Relaxed structures from a DFT study of N on O's site in free-standing monolayer SnO

They can include metastable forms and reference structures, such as a clean host or a free molecule. Learned potentials proposed many of the starting structures, and made any amorphous part.

A slab (NO49Sn50, charge -1), relaxed in HSE06:
100
Lattice="18.8887 0 0 0 18.8887 0 0 0 18" pbc="T T F"
Sn 17.132 1.9 7.849
Sn 1.925 5.802 7.825
Sn 17.059 5.835 7.823
Sn 9.402 9.32 7.849
Sn 13.05 9.368 7.842
Sn 5.815 9.461 7.84
Sn 16.952 9.508 7.845
Sn 2 9.562 7.846
Sn 16.884 13.12 7.845
Sn 1.949 13.179 7.847
Sn 13.049 13.187 7.836
Sn 5.856 13.287 7.842
Sn 9.476 13.309 7.847
Sn 1.846 16.819 7.82
Sn 16.939 16.842 7.821
Sn 13.277 17.064 7.849
Sn 1.749 1.839 7.851
Sn 5.438 1.833 7.865
Sn 9.447 1.904 7.863
Sn 13.45 1.95 7.863
Sn 9.389 5.476 7.862
Sn 5.574 5.591 7.854
Sn 13.277 5.639 7.853
Sn 5.646 17.034 7.851
Sn 9.5 17.196 7.861
O 7.426 1.862 8.896
O 11.468 1.944 8.898
O 1.861 3.91 8.881
O 17.089 3.981 8.912
O 0.064 5.945 8.912
O 5.723 7.536 8.937
O 14.949 9.459 8.92
O 0.043 9.568 8.899
O 9.439 11.309 8.854
O 18.852 13.127 8.891
O 3.96 13.22 8.92
O 13.121 15.111 8.926
O 18.82 16.709 8.883
O 1.81 18.65 8.932
O 17.001 18.717 8.89
O 13.403 0.094 9.013
O 5.462 3.682 9.027
O 7.442 5.48 8.997
O 11.337 5.511 8.95
O 15.156 5.799 8.999
O 9.373 7.326 8.985
O 13.121 7.503 9.026
O 2.018 7.756 9.028
O 3.971 9.566 8.973
O 12.979 11.256 8.973
O 5.905 11.394 8.97
O 14.899 13.103 8.959
O 16.852 14.914 9.046
O 5.807 15.161 9.014
O 9.51 15.32 8.955
O 3.773 16.865 8.985
O 7.576 17.167 8.97
O 11.423 17.186 9.017
O 9.487 0.145 9.129
O 3.546 1.813 9.112
O 15.337 1.944 9.115
N 18.883 1.863 9.126
O 9.408 3.662 9.141
O 13.398 3.798 9.066
O 3.771 5.745 9.088
O 16.982 7.736 9.078
O 11.17 9.298 9.089
O 7.639 9.363 9.12
O 16.888 11.307 9.108
O 2.007 11.387 9.107
O 7.726 13.336 9.105
O 11.225 13.266 9.127
O 1.926 14.946 9.093
O 15.072 16.901 9.077
O 5.514 18.879 9.065
Sn 0.028 3.773 10.138
Sn 0.058 7.694 10.14
Sn 14.933 11.278 10.148
Sn 18.832 14.981 10.139
Sn 18.85 18.845 10.137
Sn 7.485 0.081 10.169
Sn 11.463 0.136 10.169
Sn 7.419 3.656 10.17
Sn 11.419 3.718 10.168
Sn 3.611 3.774 10.18
Sn 15.295 3.873 10.176
Sn 7.531 7.417 10.168
Sn 11.257 7.396 10.172
Sn 3.863 7.643 10.167
Sn 15.068 7.619 10.166
Sn 0.002 11.347 10.156
Sn 11.198 11.282 10.173
Sn 3.957 11.396 10.151
Sn 7.683 11.351 10.174
Sn 14.991 15.014 10.162
Sn 3.852 15.054 10.163
Sn 11.331 15.228 10.165
Sn 7.651 15.257 10.17
Sn 3.612 18.779 10.176
Sn 15.249 18.871 10.177

A slab (NO49Sn50, charge -2, net moment 1 μB), relaxed in r2SCAN+rVV10:
100
Lattice="18.7767 0 0 0 18.7767 0 0 0 18" pbc="T T F"
Sn 9.298 17.019 7.653
Sn 13.287 16.968 7.653
Sn 9.327 1.767 7.751
Sn 13.314 1.789 7.764
Sn 1.806 1.921 7.844
Sn 5.387 1.871 7.811
Sn 17.08 1.904 7.809
Sn 9.405 5.409 7.802
Sn 13.089 5.478 7.787
Sn 5.664 5.654 7.781
Sn 16.839 5.748 7.759
Sn 1.909 5.849 7.76
Sn 1.898 9.442 7.839
Sn 5.873 9.427 7.821
Sn 9.444 9.364 7.779
Sn 12.985 9.371 7.774
Sn 16.705 9.417 7.832
Sn 13.009 13.327 7.807
Sn 9.47 13.371 7.801
Sn 1.889 12.96 7.876
Sn 5.751 13.146 7.863
Sn 16.801 13.092 7.882
Sn 1.873 16.736 7.911
Sn 17.017 16.749 7.872
Sn 5.459 16.816 7.903
O 11.293 17.468 8.141
O 11.314 1.774 8.718
O 18.773 5.899 8.8
O 9.433 7.343 8.848
O 12.985 11.32 8.844
O 9.45 11.352 8.788
O 7.29 1.837 8.873
O 5.488 3.794 8.937
O 1.91 4.021 8.865
O 16.938 3.958 8.915
O 14.919 5.642 8.941
O 3.816 5.847 8.932
O 12.985 7.416 8.863
O 5.83 7.545 8.949
O 3.957 9.446 8.862
O 18.652 9.427 8.866
O 1.882 18.664 8.92
O 17.041 18.674 8.873
O 15.257 1.879 9.014
O 9.331 3.531 9.024
O 13.232 3.599 8.986
O 11.248 5.387 9.002
O 7.533 5.493 8.961
O 16.728 7.583 9.026
O 11.191 9.344 9.043
O 14.778 9.38 8.995
O 5.897 11.291 9.025
O 3.828 12.95 8.953
O 18.744 12.935 8.968
O 14.827 13.212 8.995
O 7.685 13.302 9.023
O 11.227 13.29 9.038
O 9.482 15.335 9.011
O 13.024 15.254 8.994
O 15.204 16.811 9.035
O 7.279 16.922 9.021
O 13.403 18.741 8.961
O 5.375 18.766 8.954
O 9.203 18.762 8.998
O 3.584 1.945 9.147
N 0.058 1.964 9.1
O 1.931 7.704 9.09
O 7.727 9.371 9.092
O 16.678 11.245 9.071
O 1.899 14.759 9.053
O 16.914 14.83 9.136
O 5.598 14.903 9.105
O 0.062 16.684 9.094
O 1.907 11.132 9.187
O 3.673 16.726 9.197
Sn 11.314 18.594 9.949
Sn 7.343 0.016 10.118
Sn 11.297 3.47 10.101
Sn 7.41 3.632 10.109
Sn 15.116 3.748 10.122
Sn 0.03 3.87 10.097
Sn 3.666 3.902 10.131
Sn 7.642 7.417 10.127
Sn 11.218 7.373 10.103
Sn 14.841 7.478 10.122
Sn 3.883 7.623 10.123
Sn 18.709 7.585 10.111
Sn 7.735 11.343 10.148
Sn 14.775 11.295 10.137
Sn 11.212 11.361 10.111
Sn 15.216 18.739 10.129
Sn 0.039 0.066 10.169
Sn 3.903 11.188 10.172
Sn 18.68 11.169 10.186
Sn 0.015 14.843 10.232
Sn 3.746 14.826 10.247
Sn 14.941 15.047 10.199
Sn 7.573 15.137 10.194
Sn 3.616 18.76 10.215
Sn 11.261 15.206 10.347

A slab (NO49Sn50, charge -2, net moment 1 μB), relaxed in r2SCAN+rVV10:
100
Lattice="18.7767 0 0 0 18.7767 0 0 0 18" pbc="T T F"
Sn 5.483 16.962 7.653
Sn 9.475 17.012 7.655
Sn 5.461 1.78 7.765
Sn 9.44 1.759 7.752
Sn 1.696 1.909 7.811
Sn 13.376 1.873 7.813
Sn 16.964 1.93 7.846
Sn 9.36 5.412 7.8
Sn 5.687 5.479 7.785
Sn 1.94 5.742 7.761
Sn 13.099 5.651 7.782
Sn 16.863 5.843 7.763
Sn 2.064 9.413 7.83
Sn 5.784 9.379 7.77
Sn 9.327 9.371 7.775
Sn 12.899 9.422 7.819
Sn 16.874 9.431 7.84
Sn 5.758 13.326 7.805
Sn 9.304 13.369 7.799
Sn 16.881 12.954 7.874
Sn 1.961 13.09 7.879
Sn 13.029 13.142 7.861
Sn 16.896 16.745 7.908
Sn 1.749 16.752 7.87
Sn 13.315 16.818 7.904
O 7.478 17.462 8.136
O 7.458 1.762 8.727
O 0.004 5.89 8.799
O 9.333 7.349 8.843
O 5.782 11.324 8.845
O 9.325 11.356 8.788
O 11.472 1.835 8.875
O 13.271 3.793 8.942
O 1.844 3.957 8.924
O 16.86 4.023 8.878
O 3.862 5.64 8.944
O 14.948 5.842 8.928
O 5.787 7.424 8.856
O 0.119 9.416 8.868
O 14.816 9.435 8.861
O 1.729 18.677 8.871
O 16.888 18.674 8.918
O 3.522 1.875 9.014
O 9.431 3.529 9.017
O 5.547 3.594 8.979
O 7.521 5.391 9.007
O 11.228 5.494 8.963
O 12.937 7.541 8.951
O 2.047 7.577 9.025
O 3.989 9.383 8.991
O 7.579 9.353 9.037
O 12.881 11.285 9.023
O 0.02 12.932 8.97
O 14.949 12.944 8.958
O 3.934 13.21 8.989
O 7.545 13.29 9.032
O 11.096 13.298 9.019
O 16.87 14.762 9.041
O 5.741 15.249 8.996
O 9.296 15.327 9.013
O 3.561 16.808 9.034
O 11.498 16.918 9.025
O 5.369 18.73 8.963
O 9.569 18.752 8.998
O 13.393 18.77 8.956
O 15.182 1.951 9.146
N 18.716 1.97 9.099
O 16.841 7.691 9.093
O 11.044 9.372 9.087
O 2.085 11.243 9.067
O 1.848 14.83 9.131
O 13.183 14.901 9.099
O 18.705 16.69 9.092
O 16.865 11.121 9.184
O 15.1 16.734 9.197
Sn 7.457 18.58 9.949
Sn 11.428 0.012 10.12
Sn 7.474 3.469 10.101
Sn 11.35 3.631 10.11
Sn 3.667 3.744 10.124
Sn 15.097 3.903 10.135
Sn 18.746 3.871 10.102
Sn 7.551 7.382 10.099
Sn 11.122 7.419 10.125
Sn 3.935 7.481 10.119
Sn 0.067 7.576 10.112
Sn 14.885 7.615 10.123
Sn 3.989 11.297 10.134
Sn 11.041 11.342 10.146
Sn 7.559 11.364 10.11
Sn 3.553 18.734 10.129
Sn 18.732 0.072 10.168
Sn 0.088 11.163 10.186
Sn 14.87 11.18 10.172
Sn 15.031 14.827 10.244
Sn 18.749 14.845 10.228
Sn 3.822 15.042 10.197
Sn 11.206 15.13 10.194
Sn 15.155 18.765 10.215
Sn 7.51 15.199 10.347

A slab (NO49Sn50, net moment 1 μB), relaxed in HSE06:
100
Lattice="18.8887 0 0 0 18.8887 0 0 0 18" pbc="T T F"
Sn 1.985 5.763 7.808
Sn 17.079 5.823 7.802
Sn 9.36 9.349 7.846
Sn 13.09 9.332 7.844
Sn 5.753 9.5 7.841
Sn 17.015 9.475 7.841
Sn 1.996 9.576 7.841
Sn 13.098 13.134 7.84
Sn 16.889 13.109 7.84
Sn 1.904 13.228 7.841
Sn 5.82 13.327 7.845
Sn 9.504 13.269 7.846
Sn 1.833 16.839 7.803
Sn 16.864 16.87 7.805
Sn 1.842 1.795 7.909
Sn 5.516 1.78 7.883
Sn 9.455 1.911 7.872
Sn 17.024 1.934 7.902
Sn 13.379 2.004 7.881
Sn 9.339 5.528 7.875
Sn 5.591 5.592 7.858
Sn 13.226 5.686 7.855
Sn 5.711 17.003 7.856
Sn 13.249 17.05 7.857
Sn 9.555 17.145 7.876
O 7.456 1.83 8.932
O 11.454 1.99 8.941
O 1.934 3.813 8.869
O 17.075 3.962 8.932
O 15.178 5.811 8.928
O 5.676 7.553 8.923
O 15.037 9.385 8.911
O 9.429 11.301 8.905
O 18.823 13.159 8.928
O 3.89 13.306 8.918
O 13.154 15.078 8.916
O 3.762 16.872 8.912
O 18.744 16.85 8.92
O 16.914 18.8 8.878
O 13.367 0.121 8.993
N 18.875 1.857 9.044
O 5.492 3.646 9.015
O 7.412 5.506 9.049
O 11.271 5.576 8.961
O 0.131 5.79 8.958
O 9.304 7.391 8.999
O 2.013 7.7 8.966
O 11.174 9.295 9.036
O 0.086 9.551 8.951
O 3.915 9.579 9.015
O 13.057 11.188 8.992
O 5.821 11.452 8.976
O 14.945 13.079 8.994
O 16.846 14.958 8.997
O 9.571 15.247 8.963
O 7.657 17.115 8.989
O 1.812 18.664 8.967
O 9.53 0.133 9.119
O 3.611 1.742 9.135
O 15.265 2.007 9.147
O 9.379 3.687 9.139
O 13.345 3.877 9.087
O 3.78 5.702 9.099
O 13.132 7.501 9.093
O 17.093 7.66 9.058
O 7.559 9.419 9.109
O 16.926 11.277 9.088
O 1.983 11.433 9.079
O 11.289 13.194 9.117
O 7.713 13.333 9.066
O 1.835 15.034 9.082
O 5.806 15.18 9.075
O 15.049 16.928 9.091
O 11.447 17.15 9.081
O 5.584 18.814 9.099
Sn 0.061 3.821 10.039
Sn 18.802 18.792 10.04
Sn 0.113 7.654 10.146
Sn 18.781 15.022 10.143
Sn 7.554 0.035 10.197
Sn 15.167 -0.001 10.195
Sn 11.457 0.137 10.196
Sn 3.683 3.747 10.198
Sn 7.43 3.657 10.196
Sn 11.366 3.779 10.194
Sn 15.235 3.94 10.191
Sn 11.218 7.441 10.187
Sn 7.479 7.473 10.184
Sn 3.846 7.638 10.165
Sn 15.115 7.592 10.162
Sn 11.231 11.241 10.178
Sn 14.986 11.227 10.158
Sn 0.01 11.357 10.174
Sn 3.909 11.447 10.159
Sn 7.635 11.378 10.179
Sn 14.996 15.005 10.164
Sn 3.819 15.096 10.161
Sn 7.692 15.217 10.188
Sn 11.372 15.159 10.183
Sn 3.677 18.717 10.196

A slab (NO49Sn50, net moment 1 μB), relaxed in HSE06:
100
Lattice="18.8887 0 0 0 18.8887 0 0 0 18" pbc="T T F"
Sn 13.179 1.792 7.819
Sn 9.549 1.925 7.786
Sn 5.782 2.029 7.834
Sn 1.818 5.554 7.836
Sn 16.842 5.608 7.793
Sn 5.737 5.695 7.836
Sn 9.589 5.804 7.816
Sn 13.252 5.762 7.812
Sn 1.807 9.324 7.815
Sn 5.579 9.334 7.818
Sn 9.457 9.51 7.815
Sn 17.077 9.495 7.807
Sn 13.322 9.618 7.806
Sn 5.567 13.135 7.816
Sn 9.307 13.121 7.818
Sn 13.243 13.242 7.811
Sn 1.951 13.284 7.816
Sn 17.17 13.344 7.809
Sn 13.124 16.843 7.803
Sn 9.35 16.9 7.815
Sn 17.004 17.019 7.797
Sn 5.719 17.066 7.836
Sn 2.048 17.152 7.84
Sn 16.888 1.794 7.864
Sn 1.871 1.953 8.107
O 13.194 3.773 8.853
O 9.615 3.888 8.898
O 18.715 5.52 8.904
O 3.795 5.621 8.912
O 7.701 5.763 8.948
O 16.956 7.544 8.892
O 13.313 7.754 8.926
O 7.503 9.407 8.907
O 11.41 9.609 8.912
O 1.872 11.29 8.852
O 17.183 11.453 8.925
O 11.249 13.17 8.87
O 15.255 13.316 8.879
O 5.638 15.087 8.878
O 2.038 15.273 8.934
O 15.039 16.877 8.88
O 0.113 17.142 8.867
O 13.092 18.702 8.933
O 9.448 18.85 8.875
O 5.787 0.175 8.964
N 18.816 1.864 8.97
O 3.846 2.04 8.999
O 7.722 2.008 8.969
O 16.752 3.712 8.958
O 11.46 5.819 9.045
O 1.765 7.368 8.993
O 9.552 7.692 9.02
O 3.639 9.276 8.985
O 15.244 9.609 8.977
O 5.506 11.185 8.965
O 7.381 13.083 9.008
O 9.267 14.972 8.975
O 17.138 15.22 9.025
O 11.194 16.82 8.976
O 2.052 0.088 9.131
O 14.946 1.742 9.084
O 11.347 1.843 9.056
O 5.811 3.869 9.065
O 15.018 5.717 9.079
O 5.655 7.506 9.073
O 0 9.383 9.075
O 9.359 11.304 9.08
O 13.322 11.47 9.066
O 3.742 13.199 9.072
O 0.17 13.359 9.051
O 13.166 15.005 9.083
O 7.515 17.003 9.078
O 3.953 17.131 9.087
O 16.882 18.773 9.079
O 1.872 3.811 9.194
Sn 18.854 0.013 10.136
Sn 7.642 0.075 10.131
Sn 18.704 3.726 10.131
Sn 11.408 3.822 10.124
Sn 7.739 3.876 10.132
Sn 18.786 7.436 10.128
Sn 11.446 7.724 10.14
Sn 15.138 7.655 10.132
Sn 3.678 11.236 10.131
Sn 0.086 11.371 10.137
Sn 11.337 11.392 10.147
Sn 15.258 11.467 10.123
Sn 7.446 15.03 10.149
Sn 11.222 14.986 10.14
Sn 15.153 15.107 10.13
Sn 0.137 15.268 10.132
Sn 11.27 18.781 10.121
Sn 3.954 0.109 10.214
Sn 14.971 3.735 10.157
Sn 3.87 3.867 10.209
Sn 3.706 7.449 10.154
Sn 7.609 7.597 10.151
Sn 7.434 11.235 10.157
Sn 3.842 15.159 10.155
Sn 14.979 18.735 10.157

A slab (NO49Sn50, charge -1), relaxed in HSE06:
100
Lattice="18.8887 0 0 0 18.8887 0 0 0 18" pbc="T T F"
Sn 1.775 1.923 7.849
Sn 17.161 1.91 7.848
Sn 16.984 5.83 7.822
Sn 1.91 5.855 7.82
Sn 5.88 9.426 7.844
Sn 13.042 9.428 7.839
Sn 16.896 9.503 7.85
Sn 1.973 13.099 7.847
Sn 16.927 13.124 7.845
Sn 5.834 13.23 7.842
Sn 13.078 13.272 7.836
Sn 9.458 13.357 7.847
Sn 1.893 16.834 7.829
Sn 17.048 16.845 7.824
Sn 13.32 17.059 7.849
Sn 5.438 1.89 7.864
Sn 9.436 1.855 7.863
Sn 13.461 1.864 7.866
Sn 9.461 5.454 7.867
Sn 5.657 5.63 7.853
Sn 13.257 5.588 7.853
Sn 9.477 9.362 7.852
Sn 1.976 9.504 7.85
Sn 5.576 17.035 7.853
Sn 9.434 17.186 7.855
O 11.462 1.845 8.886
O 7.412 1.864 8.904
O 1.868 4.006 8.91
O 17.05 3.982 8.917
O 0.001 5.965 8.87
O 9.476 7.342 8.948
O 3.991 9.494 8.924
O 18.873 9.523 8.888
O 9.474 11.372 8.852
O 0.002 13.074 8.901
O 3.96 13.117 8.945
O 0.031 16.714 8.929
O 11.396 17.174 8.947
O 1.851 18.728 8.878
O 17.099 18.723 8.892
O 5.461 0.029 9.033
O 5.513 3.749 9.033
O 13.392 3.698 9.047
O 7.547 5.49 9.004
O 11.376 5.46 9.009
O 3.818 5.806 9.024
O 15.082 5.758 9.04
O 5.825 7.539 8.984
O 13.097 7.511 8.953
O 14.899 9.496 8.954
O 5.93 11.326 8.985
O 12.992 11.359 8.954
O 14.945 13.167 8.951
O 1.972 14.886 9.049
O 5.736 15.122 8.978
O 13.167 15.17 8.985
O 9.444 15.349 8.992
O 15.175 16.901 9.033
O 7.476 17.156 8.965
O 13.43 0.028 9.064
O 9.428 0.096 9.145
N 0.026 1.929 9.126
O 3.561 1.915 9.124
O 15.364 1.885 9.105
O 9.446 3.608 9.132
O 1.984 7.739 9.092
O 16.888 7.721 9.075
O 7.737 9.369 9.123
O 11.217 9.373 9.136
O 2.001 11.291 9.121
O 16.873 11.309 9.105
O 7.69 13.333 9.1
O 11.23 13.362 9.096
O 16.952 14.916 9.05
O 3.746 16.875 9.067
Sn 0.029 0.015 10.136
Sn 0.016 3.836 10.134
Sn 18.881 7.678 10.142
Sn 14.928 11.333 10.149
Sn 0.017 14.952 10.143
Sn 7.429 0.075 10.166
Sn 11.444 0.074 10.164
Sn 11.436 3.635 10.173
Sn 7.462 3.663 10.173
Sn 15.271 3.822 10.18
Sn 3.642 3.861 10.175
Sn 7.64 7.426 10.174
Sn 11.3 7.413 10.171
Sn 3.894 7.64 10.166
Sn 14.999 7.616 10.166
Sn 3.967 11.305 10.152
Sn 18.882 11.3 10.159
Sn 7.715 11.351 10.178
Sn 11.225 11.368 10.172
Sn 3.844 15.005 10.17
Sn 15.07 15.045 10.165
Sn 7.577 15.253 10.167
Sn 11.319 15.279 10.163
Sn 3.605 18.845 10.179
Sn 15.32 18.838 10.176

A slab (NO49Sn50, charge -1), relaxed in HSE06:
100
Lattice="18.8887 0 0 0 18.8887 0 0 0 18" pbc="T T F"
Sn 9.446 1.902 7.844
Sn 2.035 5.632 7.822
Sn 13.18 5.735 7.848
Sn 17.1 5.696 7.823
Sn 13.182 9.331 7.836
Sn 9.335 9.444 7.839
Sn 17.096 9.371 7.841
Sn 1.953 9.511 7.848
Sn 5.648 9.569 7.85
Sn 13.223 13.087 7.834
Sn 9.536 13.206 7.833
Sn 16.936 13.165 7.837
Sn 1.806 13.313 7.844
Sn 5.71 13.337 7.843
Sn 1.795 16.974 7.826
Sn 13.244 17.039 7.842
Sn 16.841 17.025 7.809
Sn 5.602 1.74 7.869
Sn 1.836 1.79 7.864
Sn 13.286 2.045 7.859
Sn 17.043 1.976 7.857
Sn 5.624 5.623 7.86
Sn 9.294 5.656 7.863
Sn 5.723 16.947 7.853
Sn 9.591 17.018 7.854
O 16.825 0.01 8.926
O 13.257 0.128 8.931
O 2.046 3.751 8.936
O 0.173 5.675 8.912
O 15.118 5.781 8.892
O 2.042 7.596 8.942
O 5.639 7.634 8.906
O 15.15 9.323 8.907
O 11.22 9.363 8.949
O 3.752 13.358 8.918
O 13.224 15.022 8.884
O 16.834 15.071 8.94
O 3.786 16.899 8.892
O 18.708 16.984 8.894
O 9.553 0.029 9.005
O 7.541 1.792 8.988
N 18.881 1.88 9.004
O 11.355 2.007 8.987
O 5.617 3.648 8.954
O 9.342 3.77 9.023
O 11.188 5.709 8.965
O 9.257 7.557 8.997
O 0.11 9.441 9.023
O 3.813 9.6 9.049
O 13.203 11.148 9.018
O 17.017 11.238 8.997
O 9.435 11.323 8.999
O 1.879 11.45 9.001
O 5.678 11.513 9.022
O 11.395 13.107 9.048
O 15.062 13.067 9.024
O 18.784 13.246 9.008
O 7.665 13.294 8.962
O 9.623 15.103 8.973
O 7.715 16.973 8.974
O 3.773 1.708 9.099
O 15.107 2.062 9.096
O 13.196 3.941 9.061
O 17.021 3.945 9.059
O 7.417 5.626 9.095
O 3.871 5.663 9.125
O 13.144 7.544 9.111
O 17.132 7.528 9.059
O 7.474 9.542 9.06
O 5.761 15.134 9.109
O 1.77 15.153 9.071
O 11.457 17.04 9.09
O 14.993 16.992 9.104
O 1.862 18.712 9.075
O 5.706 18.74 9.072
Sn 18.787 0.036 10.139
Sn 0.086 3.727 10.142
Sn 0.151 7.501 10.144
Sn 15.116 11.189 10.143
Sn 15.037 15.057 10.148
Sn 18.735 15.173 10.138
Sn 11.42 0.097 10.159
Sn 15.083 0.091 10.171
Sn 3.788 3.675 10.185
Sn 7.468 3.688 10.171
Sn 11.283 3.846 10.164
Sn 15.15 3.931 10.183
Sn 11.207 7.542 10.165
Sn 15.156 7.533 10.152
Sn 3.83 7.604 10.165
Sn 7.434 7.587 10.175
Sn 11.315 11.227 10.166
Sn 0.002 11.345 10.164
Sn 7.564 11.428 10.174
Sn 3.771 11.487 10.155
Sn 3.746 15.148 10.158
Sn 7.691 15.129 10.165
Sn 11.439 15.071 10.158
Sn 3.741 18.736 10.191
Sn 7.62 18.837 10.165

A slab (NO49Sn50, charge -2, net moment 1 μB), relaxed in HSE06:
100
Lattice="18.8887 0 0 0 18.8887 0 0 0 18" pbc="T T F"
Sn 5.445 1.845 7.843
Sn 1.756 1.857 7.813
Sn 13.443 1.934 7.842
Sn 17.127 1.902 7.813
Sn 5.591 5.6 7.843
Sn 13.268 5.635 7.844
Sn 1.916 5.829 7.81
Sn 17.043 5.854 7.81
Sn 5.839 9.454 7.849
Sn 16.926 9.515 7.836
Sn 2.007 9.559 7.833
Sn 16.878 13.111 7.834
Sn 1.967 13.159 7.833
Sn 13.034 13.196 7.849
Sn 1.855 16.802 7.802
Sn 16.955 16.823 7.805
Sn 5.641 17.032 7.838
Sn 13.274 17.057 7.84
Sn 9.445 1.895 7.853
Sn 9.401 5.469 7.859
Sn 9.415 9.336 7.876
Sn 13.029 9.381 7.856
Sn 5.868 13.275 7.85
Sn 9.468 13.303 7.873
Sn 9.487 17.199 7.857
O 7.414 1.863 8.881
O 11.475 1.926 8.883
O 1.852 3.932 8.851
O 17.082 3.983 8.874
O 11.344 5.497 8.944
O 0.047 5.959 8.896
O 5.74 7.526 8.949
O 14.928 9.465 8.935
O 0.032 9.569 8.876
O 9.44 11.318 8.898
O 18.86 13.11 8.872
O 3.97 13.206 8.929
O 13.122 15.126 8.944
O 18.837 16.697 8.874
O 1.811 18.659 8.88
O 17.02 18.709 8.854
O 5.492 -0.002 9.04
O 13.414 0.078 9.003
O 5.46 3.694 9.012
O 13.408 3.781 9.043
O 7.459 5.476 8.983
O 15.149 5.799 8.992
O 9.39 7.322 8.984
O 13.112 7.497 9.021
O 2.009 7.759 9.035
O 3.981 9.548 8.969
O 12.972 11.276 8.983
O 5.913 11.378 8.976
O 14.897 13.117 8.962
O 16.869 14.906 9.044
O 5.796 15.165 9.008
O 9.493 15.33 8.965
O 3.761 16.862 8.977
O 15.093 16.894 9.048
O 7.556 17.173 8.952
O 11.414 17.187 8.993
O 9.475 0.144 9.135
O 3.531 1.833 9.088
O 15.352 1.929 9.09
N 18.886 1.873 9.076
O 9.415 3.646 9.14
O 3.769 5.758 9.057
O 16.963 7.744 9.079
O 11.177 9.308 9.125
O 7.652 9.356 9.14
O 16.876 11.308 9.105
O 2.015 11.371 9.102
O 7.714 13.338 9.13
O 11.221 13.287 9.147
O 1.935 14.929 9.083
Sn 0.021 3.767 10.107
Sn 0.045 7.703 10.128
Sn 0.002 11.339 10.146
Sn 18.844 14.967 10.124
Sn 3.593 18.797 10.147
Sn 15.273 18.869 10.15
Sn 18.862 18.865 10.101
Sn 7.461 0.09 10.168
Sn 11.468 0.135 10.169
Sn 7.415 3.647 10.169
Sn 11.434 3.695 10.169
Sn 3.598 3.782 10.154
Sn 15.304 3.857 10.152
Sn 7.546 7.395 10.171
Sn 11.265 7.376 10.178
Sn 3.862 7.633 10.161
Sn 15.058 7.613 10.164
Sn 7.673 11.349 10.196
Sn 11.208 11.297 10.198
Sn 14.932 11.29 10.156
Sn 3.957 11.379 10.154
Sn 15.006 15.025 10.157
Sn 3.848 15.054 10.157
Sn 7.633 15.28 10.174
Sn 11.326 15.256 10.17

A slab (NO49Sn50, charge -2, net moment 1 μB), relaxed in HSE06:
100
Lattice="18.8887 0 0 0 18.8887 0 0 0 18" pbc="T T F"
Sn 9.376 17.138 7.656
Sn 13.366 17.072 7.665
Sn 9.395 1.78 7.754
Sn 13.411 1.794 7.768
Sn 1.797 1.939 7.847
Sn 5.4 1.889 7.815
Sn 17.196 1.912 7.809
Sn 9.466 5.42 7.801
Sn 13.182 5.505 7.787
Sn 5.688 5.675 7.787
Sn 16.938 5.806 7.764
Sn 1.908 5.906 7.767
Sn 9.499 9.414 7.784
Sn 13.042 9.432 7.775
Sn 1.919 9.501 7.849
Sn 5.928 9.47 7.827
Sn 16.789 9.487 7.839
Sn 13.069 13.421 7.815
Sn 9.516 13.466 7.81
Sn 1.924 13.02 7.882
Sn 5.794 13.221 7.869
Sn 16.895 13.158 7.891
Sn 1.879 16.821 7.924
Sn 17.13 16.827 7.887
Sn 5.473 16.93 7.912
O 11.371 17.597 8.128
O 11.398 1.791 8.705
O 7.319 1.852 8.85
O 18.874 5.987 8.785
O 9.495 7.352 8.837
O 13.053 7.456 8.845
O 9.5 11.422 8.768
O 13.031 11.393 8.833
O 5.497 3.812 8.942
O 17.052 4.002 8.896
O 1.893 4.07 8.856
O 7.575 5.497 8.941
O 15.008 5.683 8.946
O 3.832 5.89 8.928
O 5.88 7.574 8.942
O 4.01 9.498 8.858
O 18.758 9.495 8.853
O 18.869 12.991 8.944
O 1.866 18.766 8.914
O 17.174 18.769 8.858
O 5.377 0.01 8.953
O 15.384 1.884 9.006
O 9.393 3.536 9.027
O 13.341 3.606 8.975
O 11.332 5.393 8.982
O 16.806 7.656 9.026
O 11.243 9.39 9.041
O 14.839 9.449 8.982
O 5.966 11.35 9.012
O 3.875 13.001 8.954
O 14.887 13.289 8.986
O 7.738 13.398 9.029
O 11.276 13.383 9.034
O 13.097 15.358 8.997
O 9.53 15.458 9.012
O 15.324 16.899 9.05
O 7.286 17.043 9.022
O 13.509 18.85 8.961
O 9.254 18.882 8.991
N 0.054 1.984 9.111
O 3.566 1.968 9.135
O 1.95 7.771 9.098
O 7.792 9.406 9.097
O 16.759 11.317 9.078
O 1.937 14.816 9.05
O 5.622 14.993 9.087
O 0.066 16.723 9.087
O 1.936 11.185 9.192
O 17.01 14.875 9.155
O 3.685 16.829 9.205
Sn 11.392 18.711 9.933
Sn 7.376 0.029 10.095
Sn 11.382 3.487 10.079
Sn 7.451 3.642 10.089
Sn 15.224 3.768 10.101
Sn 0.021 3.895 10.085
Sn 3.663 3.93 10.114
Sn 7.697 7.437 10.106
Sn 11.286 7.404 10.078
Sn 14.915 7.534 10.104
Sn 3.914 7.668 10.11
Sn 18.812 7.655 10.095
Sn 7.791 11.406 10.132
Sn 11.264 11.441 10.088
Sn 14.838 11.367 10.118
Sn 15.334 18.843 10.113
Sn 0.039 0.086 10.161
Sn 3.946 11.242 10.159
Sn 18.8 11.235 10.168
Sn 0.024 14.896 10.217
Sn 3.777 14.91 10.234
Sn 15.033 15.126 10.192
Sn 7.608 15.248 10.177
Sn 3.614 18.88 10.199
Sn 11.322 15.324 10.344
